Relaxed structures: Pnma SnSe(100) on Fm-3m Mg2Si(110)

3 cells of SnSe(100) on 2 of Mg2Si(110), with [001] along [1-10]; the film is strained by +2.5% and −3.0% in the plane and +0.5% along its normal. The learned potential PET-MAD placed the film on the substrate, for up to three pairs of terminations. DFT then relaxed up to 6 Å on each side of the interface, with the rest of the substrate held and the rest of the film rigid, and the same atoms of each slab alone.

The interface (40 Mg, 24 Se, 20 Si and 24 Sn atoms), relaxed in r2SCAN+rVV10:
108
Lattice="4.4702 0 0 0 12.6436 0 0 0 57.6" pbc="T T F"
Si 2.233 3.16 7.198
Si 2.233 9.482 7.198
Mg 4.47 1.705 7.313
Mg 4.47 4.61 7.319
Mg 4.47 8.026 7.313
Mg 4.47 10.932 7.319
Si 0.001 0.001 9.415
Mg 2.236 1.607 9.436
Mg 2.237 4.716 9.437
Si 0.001 6.322 9.415
Mg 2.236 7.928 9.436
Mg 2.237 11.038 9.437
Mg 0 1.58 11.689
Si 2.235 3.161 11.689
Mg 0 4.741 11.689
Mg 0 7.902 11.689
Si 2.235 9.483 11.689
Mg 0 11.063 11.689
Si 0 0 13.924
Mg 2.235 1.58 13.924
Mg 2.235 4.741 13.924
Si 0 6.322 13.924
Mg 2.235 7.902 13.924
Mg 2.235 11.063 13.924
Mg 0 1.58 16.159
Si 2.235 3.161 16.159
Mg 0 4.741 16.159
Mg 0 7.902 16.159
Si 2.235 9.483 16.159
Mg 0 11.063 16.159
Si 0 0 18.394
Mg 2.235 1.58 18.394
Mg 2.235 4.741 18.394
Si 0 6.322 18.394
Mg 2.235 7.902 18.394
Mg 2.235 11.063 18.394
Mg 0 1.58 20.629
Si 2.235 3.161 20.629
Mg 0 4.741 20.629
Mg 0 7.902 20.629
Si 2.235 9.483 20.629
Mg 0 11.063 20.629
Si 4.468 0.043 22.847
Si 4.468 6.28 22.847
Mg 2.23 7.87 22.827
Mg 2.23 11.097 22.827
Mg 2.236 1.597 22.91
Mg 2.236 4.726 22.91
Mg 4.457 7.923 25.006
Si 2.222 9.484 24.992
Mg 4.457 11.044 25.006
Mg 0.006 1.59 25.156
Mg 0.006 4.736 25.157
Si 2.242 3.163 25.304
Si 4.456 6.42 27.208
Mg 2.222 7.954 27.207
Mg 2.222 11.015 27.207
Si 4.456 12.549 27.207
Mg 2.238 1.397 27.494
Mg 2.239 4.929 27.494
Se 2.114 9.486 29.388
Sn 0.065 7.327 29.801
Sn 0.065 11.652 29.801
Sn 0.102 3.169 30.094
Se 2.054 1.082 30.277
Se 2.055 5.251 30.279
Se 4.275 3.167 32.768
Se 4.319 7.399 32.932
Se 4.32 11.58 32.933
Sn 2.504 0.981 33.095
Sn 2.505 5.355 33.096
Sn 2.723 9.491 33.544
Sn 1.33 3.174 35.879
Sn 1.33 7.389 35.879
Sn 1.33 11.603 35.879
Se 4.001 1.055 36.207
Se 4.001 5.27 36.207
Se 4.001 9.484 36.207
Se 1.767 3.163 38.606
Se 1.767 7.378 38.606
Se 1.767 11.592 38.606
Sn 3.564 1.066 38.935
Sn 3.564 5.28 38.935
Sn 3.564 9.495 38.935
Sn 0.135 3.175 41.651
Sn 0.135 7.389 41.651
Sn 0.135 11.604 41.651
Se 1.934 1.083 41.98
Se 1.934 5.298 41.98
Se 1.934 9.512 41.98
Se 4.171 3.188 44.377
Se 4.171 7.402 44.377
Se 4.171 11.617 44.377
Sn 2.372 1.064 44.705
Sn 2.372 5.279 44.705
Sn 2.372 9.493 44.705
Sn 1.398 3.175 47.491
Sn 1.398 7.39 47.491
Sn 1.398 11.604 47.491
Se 4.044 1.072 47.763
Se 4.044 5.287 47.763
Se 4.044 9.501 47.763
Se 1.812 3.172 50.185
Se 1.812 7.387 50.185
Se 1.812 11.601 50.185
Sn 3.652 1.065 50.463
Sn 3.652 5.279 50.463
Sn 3.652 9.494 50.463

The strained slab of Pnma SnSe(100) alone (24 Se and 24 Sn atoms), relaxed in r2SCAN+rVV10:
48
Lattice="4.4702 0 0 0 12.6436 0 0 0 33.6" pbc="T T F"
Sn 4.46 3.166 6.653
Sn 4.46 7.382 6.654
Sn 4.46 11.594 6.654
Se 1.832 1.058 6.92
Se 1.831 5.274 6.92
Se 1.833 9.488 6.92
Se 4.062 3.166 9.33
Se 4.062 7.382 9.33
Se 4.062 11.595 9.33
Sn 2.23 1.06 9.617
Sn 2.23 5.275 9.617
Sn 2.23 9.49 9.617
Sn 1.275 3.176 12.39
Sn 1.275 7.391 12.39
Sn 1.275 11.605 12.39
Se 3.946 1.057 12.718
Se 3.946 5.272 12.718
Se 3.946 9.486 12.718
Se 1.712 3.165 15.116
Se 1.712 7.38 15.116
Se 1.712 11.594 15.116
Sn 3.51 1.068 15.445
Sn 3.51 5.282 15.445
Sn 3.51 9.497 15.445
Sn 0.08 3.177 18.162
Sn 0.08 7.391 18.162
Sn 0.08 11.606 18.162
Se 1.879 1.085 18.49
Se 1.879 5.299 18.49
Se 1.879 9.514 18.49
Se 4.116 3.189 20.887
Se 4.116 7.404 20.887
Se 4.116 11.619 20.887
Sn 2.317 1.066 21.215
Sn 2.317 5.281 21.215
Sn 2.317 9.495 21.215
Sn 1.344 3.177 24.002
Sn 1.344 7.392 24.002
Sn 1.344 11.606 24.002
Se 3.99 1.074 24.273
Se 3.99 5.289 24.273
Se 3.99 9.503 24.273
Se 1.757 3.174 26.695
Se 1.757 7.388 26.695
Se 1.757 11.603 26.695
Sn 3.598 1.067 26.974
Sn 3.598 5.281 26.974
Sn 3.598 9.496 26.974
